Relaxed structures: P63mc InN(0001)A on Fm-3m Rb2TeCl6(111)

4 cells of InN(0001)A on 1 of Rb2TeCl6(111), with [2-1-10] along [10-1]; the film is strained by +1.3% and +1.3% in the plane and −1.0% along its normal. The learned potential PET-MAD placed the film on the substrate, for up to three pairs of terminations. DFT then relaxed up to 6 Å on each side of the interface, with the rest of the substrate held and the rest of the film rigid, and the same atoms of each slab alone.

The strained slab of P63mc InN(0001)A alone (32 In and 32 N atoms), relaxed in r2SCAN+rVV10:
64
Lattice="7.1728 0 0 -3.5864 6.2118 0 0 0 35.84" pbc="T T F"
N 1.375 4.361 7.068
In 4.962 0.03 8.22
In -0.253 3.421 8.22
In 3.004 3.421 8.22
N 4.962 2.29 8.678
In 1.375 0.22 8.849
N 1.375 2.268 9.136
N -0.437 5.408 9.136
N 3.187 5.407 9.136
In 4.961 2.29 10.995
In 1.375 2.317 11.288
In -0.395 5.382 11.288
In 3.144 5.382 11.288
N 1.375 0.219 11.873
N 4.961 0.268 11.853
N -0.461 3.301 11.853
N 3.21 3.301 11.853
In 1.374 0.219 14.034
In 4.961 0.219 14.034
In -0.419 3.325 14.034
In 3.168 3.325 14.034
N 1.374 2.289 14.693
N 4.961 2.289 14.693
N -0.419 5.395 14.693
N 3.168 5.395 14.693
In 1.375 2.289 16.866
In 4.961 2.289 16.866
In -0.419 5.395 16.866
In 3.168 5.395 16.866
N 1.375 0.218 17.524
N 4.961 0.218 17.524
N -0.419 3.324 17.524
N 3.168 3.324 17.524
In 1.374 0.219 19.698
In 4.961 0.219 19.698
In -0.419 3.325 19.698
In 3.168 3.325 19.698
N 1.374 2.289 20.356
N 4.961 2.289 20.356
N -0.419 5.395 20.356
N 3.168 5.395 20.356
In 1.375 2.289 22.53
In 4.961 2.289 22.53
In -0.419 5.395 22.53
In 3.168 5.395 22.53
N 1.375 0.218 23.188
N 4.961 0.218 23.188
N -0.419 3.324 23.188
N 3.168 3.324 23.188
In -0.419 3.322 25.339
In 1.353 0.205 25.36
In 4.982 0.204 25.361
In 3.168 3.347 25.359
N 1.359 2.297 26.005
N 4.976 2.297 26.006
N -0.419 5.374 26.004
N 3.168 5.393 25.974
In 1.586 2.167 28.158
In 4.752 2.162 28.16
In 3.17 5.391 28.196
In -0.42 5.625 28.159
N 1.343 0.199 28.726
N 4.991 0.192 28.723
N 3.17 3.358 28.733

The interface (24 Cl, 32 In, 32 N, 8 Rb and 4 Te atoms), relaxed in r2SCAN+rVV10:
100
Lattice="7.1728 0 0 -3.5864 6.2118 0 0 0 60.48" pbc="T T F"
Cl 1.83 1.064 7.435
Cl 5.35 1.055 7.44
Cl 3.591 4.108 7.425
Rb 0.004 4.142 7.705
Te 0.007 0.001 8.843
Cl 0.004 2.054 10.375
Rb 3.587 2.071 10.419
Cl -1.8 5.184 10.376
Cl 1.812 5.183 10.374
Rb 0 0 13.319
Cl -1.79 3.108 13.316
Cl 1.79 3.108 13.316
Cl 0 6.208 13.316
Te 3.586 2.071 14.783
Cl 1.79 1.033 16.25
Cl 5.383 1.033 16.25
Rb 0 4.141 16.247
Cl 3.586 4.145 16.25
Cl 0 2.067 19.173
Rb 3.586 2.071 19.175
Cl -1.796 5.178 19.173
Cl 1.796 5.178 19.173
Te 0 4.141 20.64
Rb 0 0 22.104
Cl 3.586 0.004 22.106
Cl 1.796 3.104 22.106
Cl 5.376 3.104 22.106
Cl 1.744 1.016 25.019
Cl 5.411 1.004 25.026
Rb -0.004 4.139 25.038
Cl 3.589 4.186 25.021
Te 3.584 6.209 26.482
Cl -0.01 2.166 27.925
Cl -1.703 5.132 27.922
Cl 1.712 5.112 27.924
Rb 3.588 2.061 29.086
In 0 2.014 30.73
In -1.828 5.189 30.729
In 1.835 5.19 30.731
N 1.805 1.031 31.083
N 5.367 1.033 31.082
N 0.003 4.131 31.096
N 3.589 4.12 31.083
In 1.831 1.046 33.241
In 5.345 1.046 33.24
In 3.588 4.089 33.24
In 0.002 4.131 33.348
N 0.001 2.052 33.91
N -1.798 5.17 33.91
N 1.802 5.17 33.91
N 3.588 2.061 33.956
In 0.002 2.06 36.094
In 3.588 2.06 36.094
In -1.791 5.166 36.094
In 1.795 5.166 36.094
N 1.795 1.025 36.753
N 5.381 1.025 36.753
N 0.002 4.131 36.753
N 3.588 4.131 36.753
In 1.795 1.025 38.926
In 5.381 1.025 38.926
In 0.002 4.131 38.926
In 3.588 4.131 38.926
N 0.001 2.06 39.585
N 3.588 2.06 39.585
N -1.792 5.166 39.585
N 1.795 5.166 39.585
In 0.002 2.06 41.758
In 3.588 2.06 41.758
In -1.791 5.166 41.758
In 1.795 5.166 41.758
N 1.795 1.025 42.417
N 5.381 1.025 42.417
N 0.002 4.131 42.417
N 3.588 4.131 42.417
In 1.795 1.025 44.59
In 5.381 1.025 44.59
In 0.002 4.131 44.59
In 3.588 4.131 44.59
N 0.001 2.06 45.249
N 3.588 2.06 45.249
N -1.792 5.166 45.249
N 1.795 5.166 45.249
In 0.003 2.063 47.445
In 3.589 2.059 47.408
In -1.788 5.164 47.446
In 1.793 5.164 47.445
N 1.806 1.031 48.015
N 5.371 1.031 48.014
N 0.002 4.131 48.022
N 3.588 4.117 48.016
In 1.784 1.015 50.217
In 5.398 1.015 50.216
In 3.59 4.144 50.22
In 0.004 4.129 50.262
N 0.005 2.061 50.616
N -1.787 5.162 50.617
N 1.794 5.163 50.621
N 3.591 2.058 50.875
In 3.597 2.05 53.063

The strained slab of P63mc InN(0001)A alone (32 In and 32 N atoms), relaxed in r2SCAN+rVV10:
64
Lattice="7.1728 0 0 -3.5864 6.2118 0 0 0 35.84" pbc="T T F"
In 0.001 2.01 6.767
In -1.831 5.187 6.767
In 1.835 5.191 6.766
N 1.803 1.028 7.067
N 5.37 1.031 7.066
N 0.002 4.129 7.064
N 3.587 4.121 7.067
In 1.834 1.045 9.232
In 5.342 1.045 9.231
In 3.588 4.083 9.231
In 0.002 4.128 9.351
N 0.002 2.051 9.896
N 3.588 2.058 9.945
N -1.797 5.166 9.896
N 1.8 5.167 9.896
In 0.001 2.056 12.087
In 3.588 2.056 12.087
In -1.792 5.162 12.087
In 1.795 5.162 12.087
N 1.795 1.021 12.746
N 5.381 1.021 12.746
N 0.002 4.127 12.746
N 3.588 4.127 12.746
In 1.795 1.021 14.919
In 5.381 1.021 14.919
In 0.001 4.127 14.919
In 3.588 4.127 14.919
N 0.001 2.056 15.577
N 3.588 2.056 15.577
N -1.792 5.162 15.577
N 1.795 5.162 15.577
In 0.001 2.056 17.751
In 3.588 2.056 17.751
In -1.792 5.162 17.751
In 1.795 5.162 17.751
N 1.795 1.021 18.41
N 5.381 1.021 18.41
N 0.002 4.127 18.41
N 3.588 4.127 18.41
In 1.795 1.021 20.583
In 5.381 1.021 20.583
In 0.001 4.127 20.583
In 3.588 4.127 20.583
N 0.001 2.056 21.241
N 3.588 2.056 21.241
N -1.792 5.162 21.241
N 1.795 5.162 21.241
In 0.003 2.059 23.438
In 3.589 2.056 23.401
In -1.788 5.16 23.438
In 1.793 5.16 23.437
N 1.806 1.028 24.007
N 5.37 1.027 24.007
N 0.002 4.127 24.014
N 3.588 4.113 24.009
In 1.784 1.011 26.21
In 5.397 1.011 26.209
In 3.589 4.14 26.212
In 0.004 4.125 26.255
N 0.004 2.057 26.608
N -1.787 5.158 26.609
N 1.793 5.159 26.614
N 3.591 2.054 26.867
In 3.597 2.046 29.055
